Relaxed surfaces of HfSc5N5 (Cm)

Miller indices refer to the conventional cell with roughly a = 5.5 Å, b = 9.6 Å, c = 5.5 Å, beta = 109.5°. A slab's termination, or an adsorbate's site, needn't be the most stable one. Unless it was free, the lattice is the bulk crystal's, which may come from another functional.

A (10-1) slab (4 Hf, 20 N and 20 Sc atoms), relaxed in RPBE with the first 22 atoms held:
44
Lattice="6.4366 0 0 0 9.6818 0 0 0 22.0996" pbc="T T F"
Hf 3.21 0 6.342
N 1.655 1.587 6.349
N 1.655 8.095 6.349
N 4.796 1.59 6.357
Sc 3.265 3.131 6.441
Sc 6.384 3.127 6.409
N 4.856 4.841 6.415
Sc 3.265 6.551 6.441
Sc 6.384 6.555 6.409
N 4.796 8.092 6.357
Sc 0.015 0 6.509
Hf 4.831 4.841 8.54
Sc 1.574 1.702 8.626
N 6.426 3.242 8.637
N 3.237 3.251 8.643
N 3.237 6.431 8.643
N 6.426 6.44 8.637
Sc 1.574 7.98 8.626
N 0.007 0 8.679
Sc 4.868 1.684 8.67
Sc 4.868 7.998 8.67
Sc 1.616 4.841 8.77
Hf 0.008 0 10.849
Sc 3.187 3.149 10.901
Sc 0.036 3.154 10.941
Sc 0.036 6.528 10.941
Sc 3.187 6.533 10.901
N 1.607 1.604 10.953
N 4.843 1.609 10.971
N 1.617 4.841 10.994
N 1.607 8.077 10.953
N 4.843 8.073 10.971
Sc 3.225 0 11.077
Hf 1.599 4.841 13.069
N 3.211 0 13.226
Sc 1.678 1.687 13.181
Sc 4.778 1.717 13.151
N 0.015 3.257 13.236
N 3.213 3.25 13.219
N 0.015 6.425 13.236
N 3.213 6.432 13.219
Sc 1.678 7.995 13.181
Sc 4.778 7.964 13.151
Sc 4.843 4.841 13.292

A (10-1) slab (4 Hf, 20 N and 20 Sc atoms), relaxed in RPBE with the first 22 atoms held:
44
Lattice="6.4366 0 0 0 9.6818 0 0 0 22.0996" pbc="T T F"
Sc 4.845 4.841 6.31
N 3.216 0 6.387
Sc 1.678 1.681 6.426
N 3.215 3.245 6.386
N 0.018 3.254 6.369
N 0.018 6.428 6.369
N 3.215 6.436 6.386
Sc 1.678 8.001 6.426
Sc 4.779 1.709 6.46
Hf 1.604 4.841 6.54
Sc 4.779 7.973 6.46
Sc 3.227 0 8.54
Sc 0.042 3.157 8.64
N 1.618 4.841 8.631
Sc 0.042 6.525 8.64
N 1.6 1.599 8.672
N 4.848 1.59 8.667
Sc 3.185 3.139 8.684
Sc 3.185 6.543 8.684
N 1.6 8.083 8.672
N 4.848 8.092 8.667
Hf 0.006 0 8.77
N 0.01 0 10.945
Sc 4.878 1.669 10.919
Sc 1.616 4.841 10.862
Sc 4.878 8.012 10.919
Sc 1.567 1.694 10.959
N 3.24 3.235 10.987
N 6.424 3.237 10.99
N 3.24 6.447 10.987
N 6.424 6.445 10.99
Sc 1.567 7.987 10.959
Hf 4.833 4.841 11.063
Sc 0.018 0 13.103
N 4.798 1.586 13.248
Sc 3.267 3.123 13.164
Sc 6.383 3.122 13.2
N 4.859 4.841 13.189
Sc 3.267 6.559 13.164
Sc 6.383 6.56 13.2
N 4.798 8.095 13.248
Hf 3.211 0 13.259
N 1.657 1.583 13.255
N 1.657 8.099 13.255

A (10-1) slab with CO added as an adsorbate (1 C, 4 Hf, 20 N, 1 O and 20 Sc atoms), relaxed in RPBE with the first 22 atoms held:
46
Lattice="6.4366 0 0 0 9.6818 0 0 0 22.0996" pbc="T T F"
Hf 3.21 0 6.342
N 1.655 1.587 6.349
N 1.655 8.095 6.349
N 4.796 1.59 6.357
Sc 3.265 3.131 6.441
Sc 6.384 3.127 6.409
N 4.856 4.841 6.415
Sc 3.265 6.551 6.441
Sc 6.384 6.555 6.409
N 4.796 8.092 6.357
Sc 0.015 0 6.509
Hf 4.831 4.841 8.54
Sc 1.574 1.702 8.626
N 6.426 3.242 8.637
N 3.237 3.251 8.643
N 3.237 6.431 8.643
N 6.426 6.44 8.637
Sc 1.574 7.98 8.626
N 0.007 0 8.679
Sc 4.868 1.684 8.67
Sc 4.868 7.998 8.67
Sc 1.616 4.841 8.77
N 1.614 1.615 10.948
Sc 3.19 3.146 10.903
Sc 0.035 3.167 10.929
Sc 0.037 6.53 10.948
Sc 3.194 6.563 10.937
N 1.623 8.071 10.919
N 4.82 8.072 10.936
N 4.833 1.619 10.965
N 1.619 4.845 10.985
Hf 0.003 9.67 10.978
Sc 3.22 9.677 11.074
Sc 4.795 1.689 13.134
Hf 1.611 4.845 13.063
N 0 6.355 13.138
C 0.002 0.002 13.169
N 3.214 0.021 13.194
Sc 1.659 1.66 13.169
N 0.013 3.288 13.2
N 3.213 3.287 13.191
N 3.209 6.411 13.205
Sc 4.848 8.047 13.229
Sc 4.838 4.85 13.288
Sc 1.604 8.068 13.258
O 0.008 9.01 14.422

A (10-1) slab with CO added as an adsorbate (1 C, 4 Hf, 20 N, 1 O and 20 Sc atoms), relaxed in RPBE with the first 22 atoms held:
46
Lattice="6.4366 0 0 0 9.6818 0 0 0 22.0996" pbc="T T F"
Sc 4.845 4.841 6.31
N 3.216 0 6.387
Sc 1.678 1.681 6.426
N 3.215 3.245 6.386
N 0.018 3.254 6.369
N 0.018 6.428 6.369
N 3.215 6.436 6.386
Sc 1.678 8.001 6.426
Sc 4.779 1.709 6.46
Hf 1.604 4.841 6.54
Sc 4.779 7.973 6.46
Sc 3.227 0 8.54
Sc 0.042 3.157 8.64
N 1.618 4.841 8.631
Sc 0.042 6.525 8.64
N 1.6 1.599 8.672
N 4.848 1.59 8.667
Sc 3.185 3.139 8.684
Sc 3.185 6.543 8.684
N 1.6 8.083 8.672
N 4.848 8.092 8.667
Hf 0.006 0 8.77
Sc 4.89 1.683 10.943
N 6.411 3.226 10.943
N 6.411 6.456 10.943
Sc 4.89 7.998 10.943
N 0.019 0 10.953
Sc 1.563 1.693 10.964
N 3.248 3.23 10.968
Sc 1.588 4.841 10.988
Hf 4.846 4.841 11.048
N 3.248 6.452 10.968
Sc 1.563 7.988 10.964
Sc 0.018 0 13.119
Sc 3.243 3.162 13.144
N 4.784 4.841 13.105
Sc 3.243 6.519 13.144
N 1.668 1.555 13.217
N 4.803 1.555 13.227
N 1.668 8.127 13.217
N 4.803 8.127 13.227
Hf 3.231 0 13.28
Sc 0.004 3.241 13.29
C 1.618 4.841 13.257
Sc 0.004 6.441 13.29
O 0.85 4.841 14.474
